Relaxed point defects in Nb4AlC2 (Cmcm)

Each is one defect in a periodic cell, named by the atoms that it adds and removes. Nearby atoms may have rearranged, and its site needn't be the most stable one. Unless it was free, the lattice is the bulk crystal's, which may come from another functional.

Se in place of one C atom (Al10C19Nb40Se), relaxed in r2SCAN:
70
Lattice="-8.2145 -5.2941 0 16.429 0 0 0 0 11.298" pbc="T T T"
Nb 0 -0.024 0.005
C -1.642 -1.447 0.686
C 1.642 -1.447 0.686
C 4.909 -1.428 0.682
C 11.52 -1.428 0.682
Se 8.214 -1.287 0.73
Nb 6.457 -2.906 1.232
Nb 9.972 -2.906 1.232
Nb -3.291 -2.778 1.204
Nb 0 -2.787 1.191
Nb 3.291 -2.778 1.204
Al 8.214 -4.167 2.827
Al -1.669 -4.148 2.825
Al 1.669 -4.148 2.825
Nb 1.646 -0.906 2.821
Nb 4.946 -0.93 2.838
Nb 11.483 -0.93 2.838
Nb 14.783 -0.906 2.821
Al -4.885 -4.2 2.867
Al 4.885 -4.2 2.867
Nb 8.214 -0.836 3.108
Nb -3.287 -2.774 4.444
Nb 0 -2.804 4.438
Nb 3.287 -2.774 4.444
Nb 6.57 -2.805 4.458
Nb 9.859 -2.805 4.458
C -1.639 -1.446 4.952
C 1.639 -1.446 4.952
C 4.931 -1.45 4.973
C 11.498 -1.45 4.973
C 8.214 -1.478 5.091
Nb 0 -0.022 5.649
Nb 3.287 -0.007 5.646
Nb 13.142 -0.007 5.646
Nb 6.558 -0.002 5.696
Nb 9.871 -0.002 5.696
C 6.572 -3.876 6.347
C 9.857 -3.876 6.347
C -3.289 -3.849 6.322
C 0 -3.844 6.347
C 3.289 -3.849 6.322
Nb 8.214 -2.554 6.901
Nb -1.647 -2.502 6.853
Nb 1.647 -2.502 6.853
Nb 4.938 -2.525 6.861
Nb 11.491 -2.525 6.861
Nb -3.292 -4.37 8.449
Nb 3.292 -4.37 8.449
Al 0 -1.135 8.442
Al 3.315 -1.139 8.446
Al 13.114 -1.139 8.446
Nb -6.554 -4.443 8.467
Nb 0 -4.363 8.481
Nb 6.554 -4.443 8.467
Al 6.566 -1.102 8.46
Al 9.863 -1.102 8.46
Nb 8.214 -2.618 9.974
Nb -1.642 -2.455 10.065
Nb 1.642 -2.455 10.065
Nb 4.943 -2.499 10.072
Nb 11.486 -2.499 10.072
C 6.563 -3.877 10.598
C 9.866 -3.877 10.598
C -3.344 -3.794 10.574
C 0 -3.799 10.59
C 3.344 -3.794 10.574
Nb -1.854 -5.184 11.169
Nb 1.854 -5.184 11.169
Nb 3.265 -0.006 11.294
Nb 13.164 -0.006 11.294
